Relaxed structures from a DFT study of Cl on O's site in ZrO2 (P21/c)

They can include metastable forms and reference structures, such as a clean host or a free molecule. Learned potentials proposed many of the starting structures, and made any amorphous part.

A periodic cell (ClO95Zr48, charge +1), relaxed in HSE06:
144
Lattice="-4.2653 -10.3944 -5.2491 4.2653 -10.3944 5.2491 -11.1837 5.1972 5.2491" pbc="T T T"
Zr -3.348 -10.167 -3.73
O -4.939 -9.089 -2.771
O -4.479 -11.76 -2.499
O -4.515 -6.578 -2.53
O -7.765 -9.531 -1.855
O -2.621 -14.717 -1.82
O -2.626 -9.53 -1.821
O -2.795 -4.481 -1.756
Zr -6.042 -10.612 -1.543
Zr -6.114 -5.502 -1.545
Zr -3.805 -13.224 -1.076
Zr -8.98 -8.038 -1.103
Zr -3.814 -8.027 -1.101
O -2.079 -17.323 -0.825
O -7.23 -12.108 -0.828
O -2.092 -12.114 -0.798
O -7.264 -6.962 -0.797
O -2.076 -6.964 -0.812
O -12.411 -6.892 -0.795
O -0.172 -19.448 -0.143
O -5.386 -14.347 -0.115
O -0.233 -14.318 -0.109
O -10.547 -9.123 -0.117
O -5.386 -9.149 -0.13
O -0.224 -9.138 -0.114
O -5.512 -4.019 -0.086
O -0.234 -3.961 -0.078
O -10.539 -3.93 -0.114
O -4.916 -11.664 0.118
O -10.074 -6.462 0.119
O -4.923 -6.491 0.109
O -3.069 -13.883 0.81
O -8.21 -8.692 0.799
O -3.06 -8.684 0.805
O -13.334 -3.459 0.812
O -8.244 -3.459 0.827
O -3.109 -3.459 0.762
Zr -1.341 -17.976 1.082
Zr -6.485 -12.764 1.093
Zr -1.352 -12.773 1.079
Zr -11.645 -7.575 1.101
Zr -6.495 -7.585 1.105
Zr -1.335 -7.597 1.101
Zr -11.612 -2.37 1.118
Zr -6.54 -2.374 1.132
Zr -1.314 -2.45 1.186
Zr -4.277 -15.381 1.527
Zr 0.894 -15.383 1.536
Zr -9.398 -10.172 1.538
Zr -4.252 -10.181 1.521
Zr 0.932 -10.172 1.496
Zr -9.407 -4.988 1.534
Zr -4.25 -5.001 1.536
Zr 0.91 -4.997 1.526
Zr -4.246 0.195 1.51
O -2.518 -0.911 1.744
O -2.578 -16.516 1.814
O -7.684 -11.281 1.833
O -2.538 -11.272 1.814
O -12.833 -6.075 1.827
O -7.679 -6.07 1.812
O -2.526 -6.083 1.814
O -7.701 -0.862 1.824
O -0.784 -14.308 2.501
O -5.836 -14.249 2.505
O -5.823 -9.058 2.508
O -0.643 -9.076 2.515
O -10.97 -9.046 2.514
O -10.972 -3.856 2.517
O -5.821 -3.857 2.511
O -0.682 -3.879 2.528
O -5.824 1.325 2.501
O -5.372 -16.941 2.747
O -0.238 -11.789 2.734
O -10.5 -11.7 2.74
O -5.354 -11.727 2.745
O -10.511 -6.53 2.747
O -5.357 -6.532 2.734
O -0.206 -6.543 2.744
O -5.371 -1.329 2.73
O -10.527 -1.32 2.755
O -8.647 -14.691 3.415
O -3.539 -14.747 3.436
O 1.685 -9.564 3.44
O -8.653 -9.522 3.449
O -3.502 -9.519 3.428
O -8.659 -4.325 3.449
O -3.491 -4.318 3.411
O -8.657 0.913 3.431
Zr -6.935 -15.805 3.728
Zr -12.074 -10.597 3.724
Zr -6.908 -10.588 3.723
Zr -1.795 -10.617 3.708
Zr -12.081 -5.414 3.725
Zr -6.934 -5.41 3.723
Zr -1.784 -5.438 3.729
Zr -12.127 -0.226 3.738
Zr -6.937 -0.195 3.712
Cl 2.381 -12.45 3.929
Zr 0.146 -13.359 4.136
Zr -4.689 -2.81 4.131
Zr -4.701 -13.215 4.15
Zr -9.764 -13.134 4.154
Zr -9.836 -8.007 4.16
Zr -4.695 -8.01 4.152
Zr 0.464 -8.028 4.152
Zr -9.851 -2.804 4.151
Zr -9.858 2.402 4.16
O -2.96 -12.144 4.438
O -8.096 -6.955 4.413
O -2.973 -6.925 4.444
O -8.125 -1.703 4.425
O -8.087 -12.084 4.468
O -1.108 -9.163 5.131
O -6.271 -9.112 5.143
O -6.257 -3.92 5.118
O -5.78 -6.45 5.345
O -5.794 -1.243 5.349
O -0.656 -11.714 5.35
O -10.945 -11.634 5.363
O -5.786 -11.64 5.375
O -10.943 -6.452 5.367
O -0.649 -6.487 5.362
O -10.965 -1.267 5.366
O -11.02 3.979 5.371
O 1.221 -8.703 6.028
O -3.924 -3.47 6.021
O -3.945 -8.673 6.051
O -9.12 -8.619 6.119
O -9.123 -3.397 6.072
O -9.115 1.742 6.057
Zr -2.222 -7.592 6.346
Zr -7.373 -7.539 6.343
Zr -7.37 -2.335 6.303
Zr -5.082 -4.976 6.73
Zr -5.158 -10.149 6.789
O -8.425 -5.868 6.888
O -8.561 -11.248 7.065
O -3.392 -6.066 7.054
O -8.54 -0.843 7.052
O -6.641 -3.783 7.717
O -6.725 -9.031 7.776
O -6.188 -6.478 7.972
Zr -7.635 -5.152 8.855

A periodic cell (ClO95Zr48, net moment 1 μB), relaxed in HSE06:
144
Lattice="-4.2653 -10.3944 -5.2491 4.2653 -10.3944 5.2491 -11.1837 5.1972 5.2491" pbc="T T T"
Zr -3.354 -10.167 -3.729
O -4.944 -9.09 -2.769
O -4.484 -11.761 -2.504
O -4.487 -6.58 -2.535
O -7.762 -9.531 -1.851
O -2.622 -14.714 -1.822
O -2.63 -9.537 -1.825
O -2.74 -4.512 -1.796
Zr -6.043 -10.613 -1.543
Zr -6.048 -5.448 -1.529
Zr -3.805 -13.222 -1.075
Zr -8.952 -8.023 -1.102
Zr -3.813 -8.024 -1.101
O -2.081 -17.319 -0.822
O -7.231 -12.109 -0.825
O -2.093 -12.111 -0.8
O -7.241 -6.952 -0.792
O -2.061 -6.985 -0.816
O -12.414 -6.892 -0.796
O -0.178 -19.456 -0.138
O -5.387 -14.344 -0.115
O -0.224 -14.317 -0.127
O -5.385 -9.152 -0.13
O -10.537 -9.117 -0.122
O -0.226 -9.147 -0.11
O -0.236 -3.961 -0.08
O -10.549 -3.933 -0.118
O -5.649 -4 0.016
O -4.918 -11.665 0.115
O -10.072 -6.457 0.118
O -4.897 -6.505 0.124
O -3.07 -13.881 0.803
O -8.209 -8.684 0.803
O -3.056 -8.692 0.803
O -13.337 -3.463 0.81
O -3.116 -3.493 0.767
O -8.285 -3.424 0.852
Zr -1.347 -17.965 1.094
Zr -6.481 -12.767 1.095
Zr -1.344 -12.769 1.089
Zr -11.642 -7.574 1.094
Zr -6.496 -7.571 1.098
Zr -1.34 -7.594 1.102
Zr -11.605 -2.376 1.11
Zr -6.523 -2.375 1.134
Zr -1.328 -2.453 1.178
Zr -4.259 -15.378 1.54
Zr 0.906 -15.383 1.531
Zr -9.398 -10.171 1.532
Zr -4.254 -10.179 1.524
Zr 0.919 -10.184 1.506
Zr -9.404 -4.978 1.535
Zr -4.273 -5.004 1.548
Zr 0.905 -4.995 1.524
Zr -4.258 0.197 1.504
O -2.529 -0.92 1.744
O -2.571 -16.516 1.822
O -7.683 -11.277 1.825
O -2.559 -11.282 1.819
O -12.837 -6.078 1.822
O -7.683 -6.061 1.822
O -2.535 -6.091 1.823
O -7.706 -0.849 1.838
O -5.84 -14.252 2.505
O -0.8 -14.312 2.453
O -5.826 -9.056 2.507
O -0.645 -9.068 2.516
O -10.97 -9.047 2.503
O -10.978 -3.86 2.519
O -0.686 -3.877 2.525
O -5.821 1.33 2.499
O -5.828 -3.854 2.562
O -5.369 -16.937 2.749
O -0.259 -11.777 2.719
O -10.503 -11.701 2.738
O -5.36 -11.728 2.743
O -10.516 -6.532 2.742
O -5.366 -6.532 2.743
O -0.206 -6.536 2.747
O -10.515 -1.329 2.749
O -5.368 -1.328 2.742
O -8.652 -14.697 3.42
O -3.531 -14.723 3.434
O 1.679 -9.562 3.446
O -8.656 -9.526 3.445
O -3.502 -9.511 3.426
O -3.491 -4.315 3.421
O -8.658 0.916 3.44
O -8.668 -4.33 3.464
Zr -6.933 -15.805 3.727
Zr -12.074 -10.596 3.724
Zr -6.91 -10.589 3.72
Zr -1.789 -10.629 3.711
Zr -12.082 -5.416 3.722
Zr -6.939 -5.405 3.735
Zr -1.787 -5.435 3.731
Zr -12.13 -0.229 3.72
Zr -6.938 -0.193 3.712
Cl 2.345 -12.458 3.924
Zr -4.695 -2.811 4.145
Zr 0.127 -13.425 4.171
Zr -4.696 -13.216 4.155
Zr -9.774 -13.138 4.158
Zr -9.837 -8.007 4.152
Zr -4.695 -8.014 4.152
Zr 0.46 -8.024 4.153
Zr -9.856 -2.805 4.158
Zr -9.864 2.399 4.161
O -2.975 -12.129 4.447
O -8.095 -6.958 4.414
O -2.978 -6.918 4.45
O -8.126 -1.706 4.432
O -8.086 -12.096 4.451
O -6.271 -9.11 5.138
O -1.114 -9.145 5.127
O -6.265 -3.92 5.143
O -0.679 -11.679 5.363
O -10.946 -11.639 5.357
O -5.795 -11.631 5.369
O -10.937 -6.456 5.358
O -0.649 -6.481 5.366
O -5.783 -6.447 5.353
O -10.961 -1.27 5.373
O -5.799 -1.244 5.355
O -11.033 3.975 5.369
O 1.217 -8.703 6.03
O -3.927 -3.469 6.032
O -3.946 -8.669 6.052
O -9.114 -8.618 6.105
O -9.13 -3.397 6.082
O -9.115 1.742 6.057
Zr -2.219 -7.589 6.347
Zr -7.376 -7.541 6.346
Zr -7.379 -2.339 6.311
Zr -5.09 -4.977 6.742
Zr -5.153 -10.154 6.789
O -8.429 -5.869 6.891
O -8.541 -11.257 7.035
O -3.396 -6.067 7.058
O -8.544 -0.84 7.054
O -6.652 -3.786 7.732
O -6.712 -9.031 7.769
O -6.193 -6.479 7.978
Zr -7.649 -5.167 8.867

A periodic cell (ClO95Zr48, charge -1), relaxed in HSE06:
144
Lattice="-4.2653 -10.3944 -5.2491 4.2653 -10.3944 5.2491 -11.1837 5.1972 5.2491" pbc="T T T"
Zr -3.39 -10.185 -3.719
O -4.948 -9.031 -2.71
O -4.563 -11.767 -2.511
O -4.484 -6.522 -2.499
O -2.603 -14.731 -1.806
O -7.831 -9.498 -1.847
O -2.643 -9.531 -1.821
O -2.653 -4.394 -1.795
Zr -6.046 -10.537 -1.453
Zr -6.053 -5.399 -1.526
Zr -3.804 -13.218 -1.106
Zr -9.001 -7.977 -1.096
Zr -3.808 -7.994 -1.102
O -2.052 -17.335 -0.858
O -7.238 -12.074 -0.879
O -2.099 -12.111 -0.808
O -2.072 -6.951 -0.819
O -12.387 -6.933 -0.799
O -7.246 -6.891 -0.801
O -0.224 -19.549 -0.116
O -5.39 -14.296 -0.145
O -0.239 -14.327 -0.099
O -5.397 -9.115 -0.103
O -0.236 -9.146 -0.118
O -0.187 -4.006 -0.144
O -10.537 -3.929 -0.123
O -5.353 -3.932 -0.108
O -10.541 -9.134 -0.03
O -4.926 -11.625 0.118
O -10.086 -6.453 0.133
O -4.913 -6.461 0.123
O -3.075 -13.84 0.797
O -8.192 -8.68 0.794
O -3.065 -8.674 0.8
O -13.364 -3.499 0.807
O -8.213 -3.488 0.8
O -3.028 -3.439 0.82
Zr -1.178 -2.617 0.995
Zr -1.39 -17.961 1.084
Zr -6.49 -12.765 1.082
Zr -1.345 -12.771 1.098
Zr -11.649 -7.592 1.114
Zr -6.503 -7.561 1.104
Zr -1.333 -7.596 1.102
Zr -11.641 -2.397 1.082
Zr -6.485 -2.369 1.082
Cl -2.398 -0.537 1.303
Zr -4.257 -15.361 1.523
Zr 0.883 -15.381 1.537
Zr -9.404 -10.167 1.529
Zr 0.903 -10.187 1.532
Zr 0.961 -5.053 1.533
Zr -9.407 -4.973 1.526
Zr -4.249 -4.975 1.53
Zr -4.25 -10.164 1.552
Zr -4.606 0.467 1.6
O -2.496 -16.387 1.801
O -7.674 -11.264 1.803
O -2.534 -11.275 1.824
O -12.861 -6.088 1.828
O -7.696 -6.081 1.832
O -2.523 -6.073 1.804
O -7.674 -0.875 1.815
O -5.826 -14.216 2.491
O -0.669 -14.232 2.517
O -10.98 -9.06 2.543
O -0.664 -9.072 2.498
O -5.829 -9.042 2.509
O -10.986 -3.884 2.499
O -5.83 -3.868 2.501
O -0.623 -3.927 2.486
O -10.489 -11.738 2.743
O -5.363 -11.711 2.739
O -0.192 -11.732 2.729
O -0.201 -6.553 2.731
O -10.525 -6.542 2.747
O -5.358 -6.517 2.739
O -10.528 -1.376 2.726
O -5.356 -1.351 2.717
O -6.195 1.428 2.709
O -5.327 -16.825 2.766
O -8.651 -14.693 3.422
O -3.492 -14.68 3.423
O -8.655 -9.511 3.43
O -3.51 -9.507 3.423
O -8.661 -4.331 3.435
O -3.492 -4.297 3.405
O 1.631 -9.58 3.479
O -8.744 0.785 3.469
Zr -6.938 -15.812 3.716
Zr -12.05 -10.613 3.737
Zr -6.936 -10.609 3.721
Zr -1.779 -10.621 3.724
Zr -12.09 -5.415 3.716
Zr -6.931 -5.417 3.725
Zr -1.789 -5.431 3.725
Zr -12.086 -0.259 3.681
Zr -6.923 -0.23 3.736
Zr -4.702 -13.202 4.146
Zr 0.472 -13.197 4.136
Zr -4.705 -2.802 4.126
Zr -9.801 2.365 4.114
Zr -9.855 -13.22 4.156
Zr -9.846 -8.012 4.165
Zr -4.685 -8.009 4.169
Zr 0.467 -8.012 4.166
Zr -9.841 -2.826 4.161
O 2.309 -12.316 4.269
O -8.131 -12.114 4.443
O -3.015 -12.099 4.446
O -8.127 -6.922 4.442
O -3 -6.876 4.444
O -8.144 -1.753 4.472
O -6.285 -9.129 5.123
O -1.246 -9.081 5.072
O -6.265 -3.931 5.125
O -0.707 -11.627 5.33
O -0.639 -6.409 5.335
O -10.948 -11.653 5.367
O -5.813 -11.655 5.363
O -10.958 -6.462 5.364
O -5.808 -6.453 5.36
O -10.95 -1.293 5.365
O -5.791 -1.268 5.372
O -10.909 3.889 5.353
O -3.936 -3.458 6.023
O -9.106 -8.669 6.071
O -3.968 -8.68 6.053
O 1.114 -8.474 6.066
O -9.106 -3.473 6.085
O -9.112 1.718 6.071
Zr -7.371 -7.581 6.347
Zr -7.358 -2.405 6.342
Zr -2.18 -7.575 6.366
Zr -5.131 -10.174 6.771
Zr -5.114 -4.978 6.772
O -8.537 -6.044 7.037
O -8.578 -11.29 7.054
O -3.408 -6.034 7.084
O -8.521 -0.881 7.071
O -6.736 -9.07 7.738
O -6.709 -3.878 7.759
O -6.218 -6.544 7.972
Zr -7.812 -5.451 8.968

A periodic cell (ClO95Zr48, charge +1), relaxed in DD-r2SCAN (20.6% exact exchange):
144
Lattice="-4.2734 -10.3983 -5.2344 4.2734 -10.3983 5.2344 -11.1317 5.1992 5.2344" pbc="T T T"
Zr -3.356 -10.177 -3.718
O -4.943 -9.089 -2.757
O -4.468 -11.764 -2.5
O -4.504 -6.581 -2.529
O -2.638 -14.749 -1.793
O -7.764 -9.557 -1.83
O -2.644 -9.56 -1.795
O -2.808 -4.504 -1.732
Zr -6.028 -10.611 -1.538
Zr -6.101 -5.498 -1.539
Zr -3.799 -13.224 -1.075
Zr -8.959 -8.036 -1.099
Zr -3.808 -8.024 -1.098
O -2.057 -17.356 -0.846
O -7.194 -12.137 -0.846
O -2.071 -12.144 -0.817
O -7.228 -6.989 -0.815
O -2.054 -6.992 -0.831
O -12.361 -6.921 -0.814
O -0.179 -19.461 -0.134
O -5.378 -14.355 -0.109
O -0.238 -14.328 -0.102
O -5.377 -9.153 -0.122
O -10.523 -9.129 -0.11
O -0.23 -9.146 -0.106
O -5.499 -4.021 -0.078
O -0.239 -3.966 -0.073
O -10.515 -3.935 -0.107
O -4.894 -11.666 0.11
O -10.037 -6.464 0.113
O -4.902 -6.49 0.103
O -3.075 -13.864 0.828
O -8.201 -8.67 0.819
O -3.065 -8.662 0.823
O -13.31 -3.438 0.831
O -8.235 -3.437 0.846
O -3.106 -3.44 0.773
Zr -1.331 -17.988 1.08
Zr -6.46 -12.774 1.091
Zr -1.344 -12.782 1.076
Zr -11.606 -7.584 1.099
Zr -6.471 -7.593 1.103
Zr -1.325 -7.606 1.098
Zr -11.574 -2.378 1.115
Zr -6.517 -2.38 1.132
Zr -1.307 -2.455 1.18
Zr -4.26 -15.392 1.522
Zr 0.896 -15.394 1.532
Zr -9.366 -10.182 1.533
Zr -4.235 -10.189 1.516
Zr 0.937 -10.185 1.494
Zr -9.375 -4.996 1.53
Zr -4.232 -5.008 1.531
Zr 0.912 -5.004 1.521
Zr -4.229 0.191 1.506
O -2.489 -0.891 1.72
O -2.545 -16.497 1.789
O -7.637 -11.261 1.808
O -2.506 -11.251 1.788
O -12.772 -6.052 1.8
O -2.494 -6.061 1.787
O -7.634 -6.05 1.789
O -7.654 -0.839 1.799
O -5.816 -14.252 2.505
O -0.777 -14.308 2.501
O -5.803 -9.059 2.508
O -0.637 -9.077 2.515
O -10.935 -9.048 2.514
O -10.938 -3.857 2.516
O -5.802 -3.857 2.511
O -0.676 -3.876 2.526
O -5.803 1.327 2.5
O -5.338 -16.95 2.733
O -0.219 -11.793 2.719
O -10.453 -11.708 2.727
O -5.32 -11.734 2.731
O -10.464 -6.536 2.734
O -5.324 -6.537 2.722
O -0.188 -6.547 2.73
O -10.479 -1.325 2.742
O -5.337 -1.332 2.718
O -3.532 -14.776 3.448
O -8.626 -14.723 3.428
O -3.496 -9.548 3.44
O -3.484 -4.342 3.42
O -8.635 0.886 3.445
O -8.632 -9.551 3.46
O 1.677 -9.599 3.453
O -8.639 -4.353 3.463
Zr -6.899 -15.806 3.718
Zr -12.024 -10.596 3.713
Zr -6.874 -10.588 3.714
Zr -1.774 -10.616 3.698
Zr -12.03 -5.411 3.714
Zr -6.9 -5.408 3.716
Zr -1.762 -5.435 3.718
Zr -12.077 -0.223 3.728
Zr -6.901 -0.193 3.704
Cl 2.407 -12.481 3.879
Zr 0.161 -13.356 4.126
Zr -4.672 -13.214 4.139
Zr -9.724 -13.137 4.142
Zr -9.793 -8.007 4.148
Zr -4.667 -8.008 4.14
Zr 0.479 -8.027 4.139
Zr -9.808 -2.802 4.141
Zr -4.66 -2.806 4.121
Zr -9.812 2.406 4.148
O -2.915 -12.175 4.405
O -8.027 -12.118 4.433
O -8.039 -6.983 4.383
O -2.93 -6.952 4.41
O -8.065 -1.733 4.392
O -1.091 -9.168 5.123
O -6.241 -9.118 5.136
O -6.225 -3.924 5.111
O -0.628 -11.714 5.332
O -10.886 -11.638 5.342
O -10.885 -6.454 5.345
O -5.736 -6.452 5.326
O -0.618 -6.487 5.341
O -10.907 -1.265 5.345
O -5.75 -1.243 5.33
O -10.967 3.981 5.346
O -5.741 -11.643 5.354
O 1.224 -8.683 6.031
O -3.907 -3.447 6.026
O -3.927 -8.652 6.055
O -9.085 -8.602 6.12
O -9.093 -3.374 6.08
O -9.086 1.769 6.063
Zr -2.189 -7.601 6.329
Zr -7.328 -7.549 6.328
Zr -7.324 -2.344 6.288
Zr -5.044 -4.983 6.712
Zr -5.118 -10.16 6.769
O -8.356 -5.847 6.844
O -8.492 -11.229 7.025
O -3.336 -6.044 7.013
O -8.469 -0.815 7.009
O -6.598 -3.782 7.704
O -6.677 -9.038 7.758
O -6.135 -6.485 7.945
Zr -7.583 -5.157 8.838

A periodic cell (ClO95Zr48, net moment 1 μB), relaxed in DD-r2SCAN (20.6% exact exchange):
144
Lattice="-4.2734 -10.3983 -5.2344 4.2734 -10.3983 5.2344 -11.1317 5.1992 5.2344" pbc="T T T"
Zr -3.361 -10.18 -3.719
O -4.947 -9.092 -2.755
O -4.473 -11.767 -2.506
O -4.478 -6.586 -2.534
O -2.638 -14.749 -1.797
O -7.761 -9.558 -1.826
O -2.648 -9.569 -1.799
O -2.748 -4.54 -1.777
Zr -6.029 -10.614 -1.538
Zr -6.033 -5.444 -1.523
Zr -3.799 -13.224 -1.075
Zr -8.931 -8.022 -1.1
Zr -3.805 -8.024 -1.099
O -2.058 -17.355 -0.845
O -7.195 -12.141 -0.844
O -2.071 -12.144 -0.823
O -7.204 -6.978 -0.81
O -2.038 -7.016 -0.838
O -12.362 -6.924 -0.816
O -0.184 -19.471 -0.129
O -5.378 -14.353 -0.109
O -0.228 -14.328 -0.123
O -5.377 -9.157 -0.123
O -0.231 -9.157 -0.103
O -10.512 -9.126 -0.116
O -0.239 -3.969 -0.076
O -10.523 -3.941 -0.112
O -5.637 -4.011 0.026
O -4.896 -11.668 0.107
O -10.034 -6.46 0.111
O -4.874 -6.504 0.118
O -3.076 -13.863 0.818
O -8.199 -8.663 0.822
O -3.06 -8.671 0.82
O -3.112 -3.478 0.779
O -13.313 -3.442 0.83
O -8.274 -3.405 0.871
Zr -1.337 -17.979 1.09
Zr -6.456 -12.779 1.092
Zr -1.334 -12.78 1.083
Zr -11.603 -7.585 1.091
Zr -6.47 -7.581 1.096
Zr -1.328 -7.604 1.099
Zr -11.566 -2.386 1.106
Zr -6.501 -2.383 1.135
Zr -1.32 -2.46 1.171
Zr -4.24 -15.39 1.534
Zr 0.911 -15.395 1.525
Zr -9.365 -10.182 1.526
Zr -4.236 -10.189 1.518
Zr 0.923 -10.199 1.502
Zr -9.371 -4.989 1.53
Zr -4.256 -5.013 1.546
Zr 0.908 -5.004 1.518
Zr -4.241 0.19 1.499
O -2.499 -0.902 1.718
O -2.539 -16.501 1.795
O -7.634 -11.257 1.797
O -2.527 -11.263 1.791
O -12.774 -6.056 1.793
O -2.503 -6.072 1.797
O -7.636 -6.043 1.799
O -7.658 -0.827 1.813
O -0.793 -14.316 2.446
O -5.819 -14.257 2.504
O -10.934 -9.051 2.502
O -5.806 -9.059 2.506
O -0.639 -9.071 2.515
O -10.943 -3.863 2.518
O -0.68 -3.876 2.522
O -5.8 1.33 2.498
O -5.808 -3.854 2.563
O -5.335 -16.948 2.734
O -0.241 -11.781 2.702
O -10.455 -11.711 2.725
O -5.326 -11.737 2.729
O -10.468 -6.54 2.727
O -5.332 -6.538 2.731
O -0.187 -6.542 2.732
O -10.466 -1.337 2.735
O -5.334 -1.333 2.731
O -3.522 -14.754 3.444
O -8.631 -14.732 3.433
O -3.496 -9.542 3.437
O -3.484 -4.342 3.432
O -8.635 -9.559 3.456
O 1.671 -9.6 3.458
O -8.648 -4.361 3.478
O -8.636 0.885 3.454
Zr -6.896 -15.809 3.716
Zr -12.023 -10.597 3.712
Zr -6.875 -10.592 3.711
Zr -1.767 -10.63 3.702
Zr -12.031 -5.415 3.711
Zr -6.905 -5.406 3.73
Zr -1.765 -5.435 3.721
Zr -12.077 -0.228 3.708
Zr -6.902 -0.192 3.705
Cl 2.373 -12.492 3.872
Zr -4.666 -13.218 4.143
Zr -9.732 -13.143 4.146
Zr -9.792 -8.009 4.139
Zr -4.667 -8.014 4.141
Zr 0.476 -8.025 4.139
Zr -9.812 -2.805 4.147
Zr -4.666 -2.808 4.135
Zr -9.818 2.401 4.148
Zr 0.143 -13.425 4.16
O -2.932 -12.162 4.414
O -8.024 -12.134 4.414
O -8.036 -6.989 4.382
O -2.934 -6.948 4.416
O -8.065 -1.739 4.397
O -1.097 -9.151 5.118
O -6.24 -9.118 5.13
O -6.233 -3.927 5.137
O -0.656 -11.68 5.347
O -10.886 -11.645 5.336
O -5.75 -11.636 5.347
O -10.877 -6.46 5.335
O -5.738 -6.451 5.333
O -0.617 -6.483 5.343
O -5.755 -1.245 5.336
O -10.977 3.974 5.344
O -10.902 -1.27 5.351
O 1.221 -8.685 6.031
O -3.91 -3.446 6.039
O -3.927 -8.65 6.057
O -9.079 -8.603 6.105
O -9.099 -3.376 6.091
O -9.085 1.769 6.063
Zr -7.33 -7.553 6.331
Zr -2.186 -7.599 6.328
Zr -7.333 -2.35 6.296
Zr -5.05 -4.986 6.724
Zr -5.112 -10.166 6.769
O -8.36 -5.85 6.845
O -8.47 -11.238 6.991
O -3.34 -6.046 7.016
O -8.472 -0.814 7.008
O -6.608 -3.788 7.719
O -6.664 -9.04 7.751
O -6.139 -6.488 7.95
Zr -7.597 -5.173 8.849

A periodic cell (ClO95Zr48, charge -1), relaxed in DD-r2SCAN (20.6% exact exchange):
144
Lattice="-4.2734 -10.3983 -5.2344 4.2734 -10.3983 5.2344 -11.1317 5.1992 5.2344" pbc="T T T"
Zr -3.391 -10.191 -3.711
O -4.945 -9.028 -2.7
O -4.553 -11.769 -2.513
O -4.471 -6.524 -2.499
O -2.617 -14.759 -1.78
O -2.658 -9.56 -1.793
O -7.82 -9.514 -1.832
O -2.667 -4.417 -1.766
Zr -6.033 -10.535 -1.453
Zr -6.036 -5.394 -1.522
Zr -3.797 -13.215 -1.104
Zr -8.978 -7.973 -1.092
Zr -3.799 -7.991 -1.1
O -2.026 -17.364 -0.881
O -7.204 -12.095 -0.896
O -2.074 -12.141 -0.83
O -12.334 -6.956 -0.815
O -2.047 -6.979 -0.841
O -7.209 -6.915 -0.82
O -0.222 -19.552 -0.112
O -5.379 -14.303 -0.138
O -0.241 -14.332 -0.093
O -5.385 -9.12 -0.098
O -0.239 -9.149 -0.114
O -0.189 -4.009 -0.135
O -10.51 -3.931 -0.116
O -5.341 -3.934 -0.103
O -10.514 -9.14 -0.023
O -4.901 -11.628 0.108
O -10.047 -6.452 0.128
O -4.889 -6.459 0.115
O -3.078 -13.818 0.815
O -8.179 -8.66 0.81
O -3.068 -8.649 0.818
O -13.335 -3.472 0.828
O -8.199 -3.464 0.819
O -3.029 -3.409 0.838
Zr -1.172 -2.615 0.998
Zr -1.374 -17.97 1.079
Zr -6.463 -12.773 1.08
Zr -1.332 -12.78 1.094
Zr -11.608 -7.597 1.112
Zr -6.475 -7.566 1.1
Zr -1.32 -7.601 1.097
Zr -11.599 -2.398 1.08
Zr -6.457 -2.373 1.08
Cl -2.369 -0.513 1.264
Zr -4.235 -15.37 1.517
Zr 0.89 -15.388 1.534
Zr -9.37 -10.176 1.526
Zr -4.229 -10.171 1.544
Zr 0.91 -10.193 1.525
Zr 0.965 -5.056 1.526
Zr -9.372 -4.979 1.523
Zr -4.228 -4.979 1.524
Zr -4.587 0.468 1.594
O -2.46 -16.368 1.772
O -2.499 -11.252 1.793
O -7.625 -11.244 1.778
O -12.795 -6.062 1.802
O -7.647 -6.058 1.807
O -2.487 -6.047 1.775
O -7.625 -0.849 1.79
O -5.803 -14.219 2.492
O -0.66 -14.232 2.517
O -10.941 -9.057 2.542
O -0.653 -9.07 2.493
O -5.807 -9.042 2.507
O -10.948 -3.88 2.498
O -5.807 -3.867 2.499
O -0.615 -3.922 2.486
O -10.44 -11.743 2.731
O -5.327 -11.717 2.724
O -0.171 -11.736 2.714
O -0.18 -6.554 2.716
O -10.474 -6.544 2.733
O -5.322 -6.519 2.724
O -10.477 -1.376 2.713
O -5.328 -1.355 2.709
O -6.174 1.436 2.712
O -5.292 -16.834 2.755
O -8.626 -14.721 3.433
O -3.481 -14.708 3.432
O -8.63 -9.537 3.441
O -3.501 -9.534 3.43
O -8.638 -4.357 3.447
O -3.48 -4.317 3.413
O 1.629 -9.602 3.483
O -8.719 0.765 3.482
Zr -6.899 -15.81 3.705
Zr -11.998 -10.608 3.727
Zr -6.896 -10.605 3.711
Zr -1.756 -10.619 3.71
Zr -12.038 -5.41 3.706
Zr -6.892 -5.412 3.715
Zr -1.763 -5.426 3.714
Zr -12.033 -0.25 3.672
Zr -6.887 -0.224 3.729
Zr -9.807 -13.217 4.144
Zr -4.67 -13.201 4.134
Zr 0.49 -13.191 4.125
Zr -9.795 -2.82 4.147
Zr -4.673 -2.797 4.113
Zr -9.755 2.373 4.103
O 2.339 -12.341 4.232
Zr -9.799 -8.007 4.153
Zr -4.653 -8.006 4.157
Zr 0.487 -8.009 4.15
O -8.069 -12.139 4.412
O -2.968 -12.126 4.411
O -8.066 -6.947 4.41
O -2.955 -6.899 4.409
O -8.084 -1.778 4.439
O -6.251 -9.133 5.115
O -1.224 -9.086 5.055
O -6.23 -3.934 5.116
O -10.885 -11.651 5.347
O -5.764 -11.654 5.342
O -0.676 -11.63 5.308
O -10.897 -6.46 5.342
O -5.76 -6.452 5.34
O -0.606 -6.409 5.314
O -10.889 -1.289 5.343
O -10.85 3.895 5.332
O -5.745 -1.266 5.354
O -3.913 -3.436 6.025
O -3.945 -8.66 6.054
O -9.071 -8.645 6.077
O 1.133 -8.458 6.055
O -9.072 -3.446 6.089
O -9.079 1.748 6.076
Zr -7.323 -7.586 6.332
Zr -2.142 -7.584 6.349
Zr -7.31 -2.409 6.327
Zr -5.087 -10.18 6.753
Zr -5.071 -4.984 6.752
O -8.505 -11.264 7.014
O -8.464 -6.019 6.997
O -3.349 -6.012 7.045
O -8.445 -0.849 7.026
O -6.688 -9.069 7.724
O -6.662 -3.876 7.743
O -6.16 -6.546 7.945
Zr -7.751 -5.445 8.944
